Relaxed structures from a DFT study of a single Cu adatom on W(110) with Zn in a quarter of its top layer

They can include metastable forms and reference structures, such as a clean host or a free molecule. Learned potentials proposed many of the starting structures, and made any amorphous part.

A clean slab (W60Zn4), relaxed in r2SCAN+rVV10 with the first 32 atoms held:
64
Lattice="10.9521 0 0 -3.6507 10.3257 0 0 0 22.2" pbc="T T F"
W 0 0 2
W 2.738 0 2
W 5.476 0 2
W 8.214 0 2
W -0.913 2.581 2
W 1.825 2.581 2
W 4.563 2.581 2
W 7.301 2.581 2
W -1.825 5.163 2
W 0.913 5.163 2
W 3.651 5.163 2
W 6.389 5.163 2
W -2.738 7.744 2
W 0 7.744 2
W 2.738 7.744 2
W 5.476 7.744 2
W 0.913 1.291 4.236
W 3.651 1.291 4.236
W 6.389 1.291 4.236
W 9.127 1.291 4.236
W 0 3.872 4.236
W 2.738 3.872 4.236
W 5.476 3.872 4.236
W 8.214 3.872 4.236
W -0.913 6.454 4.236
W 1.825 6.454 4.236
W 4.563 6.454 4.236
W 7.301 6.454 4.236
W -1.825 9.035 4.236
W 0.913 9.035 4.236
W 3.651 9.035 4.236
W 6.389 9.035 4.236
W 2.692 0.033 6.49
W 8.168 0.033 6.49
W -0.866 2.549 6.49
W 4.61 2.549 6.49
W 1.834 2.594 6.469
W 7.311 2.594 6.469
W 0.866 5.196 6.49
W 3.642 5.15 6.469
W 6.342 5.196 6.49
W 9.118 5.15 6.469
W -2.692 7.712 6.49
W 2.784 7.712 6.49
W 0.009 7.757 6.469
W 5.485 7.757 6.469
W 1.816 10.313 6.469
W 7.292 10.313 6.469
W 3.651 1.291 8.582
W 9.127 1.291 8.582
W 0 3.872 8.582
W 2.738 3.872 8.581
W 5.476 3.872 8.582
W 8.214 3.872 8.581
W 1.825 6.454 8.582
W 7.301 6.454 8.582
W -1.825 9.035 8.582
W 0.913 9.035 8.581
W 3.651 9.035 8.582
W 6.389 9.035 8.581
Zn 0.913 1.291 8.864
Zn 6.389 1.291 8.864
Zn -0.913 6.454 8.864
Zn 4.563 6.454 8.864

A clean slab (W60Zn4), relaxed in PBEsol with the first 32 atoms held:
64
Lattice="10.9275 0 0 -3.6425 10.3025 0 0 0 22.1501" pbc="T T F"
W 0 0 1.995
W 2.732 0 1.995
W 5.464 0 1.995
W 8.196 0 1.995
W -0.911 2.576 1.995
W 1.821 2.576 1.995
W 4.553 2.576 1.995
W 7.285 2.576 1.995
W -1.821 5.151 1.995
W 0.911 5.151 1.995
W 3.642 5.151 1.995
W 6.374 5.151 1.995
W -2.732 7.727 1.995
W 0 7.727 1.995
W 2.732 7.727 1.995
W 5.464 7.727 1.995
W 0.911 1.288 4.226
W 3.643 1.288 4.226
W 6.374 1.288 4.226
W 9.106 1.288 4.226
W 0 3.863 4.226
W 2.732 3.863 4.226
W 5.464 3.863 4.226
W 8.196 3.863 4.226
W -0.911 6.439 4.226
W 1.821 6.439 4.226
W 4.553 6.439 4.226
W 7.285 6.439 4.226
W -1.821 9.015 4.226
W 0.911 9.015 4.226
W 3.643 9.015 4.226
W 6.374 9.015 4.226
W 2.688 0.031 6.468
W 8.152 0.031 6.468
W -0.867 2.545 6.468
W 4.597 2.545 6.468
W 1.83 2.588 6.453
W 7.293 2.588 6.453
W 3.634 5.139 6.453
W 9.098 5.139 6.453
W 0.867 5.182 6.468
W 6.331 5.182 6.468
W -2.688 7.696 6.468
W 0.008 7.739 6.453
W 2.775 7.696 6.468
W 5.472 7.739 6.453
W 1.813 10.291 6.453
W 7.276 10.291 6.453
W 3.643 1.288 8.555
W 9.106 1.288 8.555
W 0 3.863 8.555
W 2.732 3.863 8.56
W 5.464 3.863 8.555
W 8.196 3.863 8.56
W 1.821 6.439 8.555
W 7.285 6.439 8.555
W -1.821 9.015 8.555
W 0.911 9.015 8.56
W 3.643 9.015 8.555
W 6.374 9.015 8.56
Zn 0.911 1.288 8.855
Zn 6.374 1.288 8.855
Zn -0.911 6.439 8.855
Zn 4.553 6.439 8.855

A clean slab (W60Zn4), relaxed in RPBE with the first 32 atoms held:
64
Lattice="11.0765 0 0 -3.6922 10.443 0 0 0 22.4522" pbc="T T F"
W 0 0 2.023
W 2.769 0 2.023
W 5.538 0 2.023
W 8.307 0 2.023
W -0.923 2.611 2.023
W 1.846 2.611 2.023
W 4.615 2.611 2.023
W 7.384 2.611 2.023
W -1.846 5.222 2.023
W 0.923 5.222 2.023
W 3.692 5.222 2.023
W 6.461 5.222 2.023
W -2.769 7.832 2.023
W 0 7.832 2.023
W 2.769 7.832 2.023
W 5.538 7.832 2.023
W 0.923 1.305 4.284
W 3.692 1.305 4.284
W 6.461 1.305 4.284
W 9.23 1.305 4.284
W 0 3.916 4.284
W 2.769 3.916 4.284
W 5.538 3.916 4.284
W 8.307 3.916 4.284
W -0.923 6.527 4.284
W 1.846 6.527 4.284
W 4.615 6.527 4.284
W 7.384 6.527 4.284
W -1.846 9.138 4.284
W 0.923 9.138 4.284
W 3.692 9.138 4.284
W 6.461 9.138 4.284
W 1.855 2.623 6.544
W 7.393 2.623 6.544
W 3.683 5.209 6.544
W 9.222 5.209 6.544
W 0.009 7.845 6.544
W 5.547 7.845 6.544
W 1.837 10.431 6.544
W 7.376 10.431 6.544
W 2.723 0.033 6.559
W 8.261 0.033 6.559
W -0.877 2.578 6.559
W 4.661 2.578 6.559
W 0.877 5.254 6.559
W 6.415 5.254 6.559
W -2.723 7.8 6.559
W 2.815 7.8 6.559
W 3.692 1.305 8.671
W 9.23 1.305 8.671
W 0 3.916 8.671
W 2.769 3.916 8.675
W 5.538 3.916 8.671
W 8.307 3.916 8.675
W 1.846 6.527 8.671
W 7.384 6.527 8.671
W -1.846 9.138 8.671
W 0.923 9.138 8.675
W 3.692 9.138 8.671
W 6.461 9.138 8.675
Zn 0.923 1.305 9.055
Zn 6.461 1.305 9.055
Zn -0.923 6.527 9.055
Zn 4.615 6.527 9.055
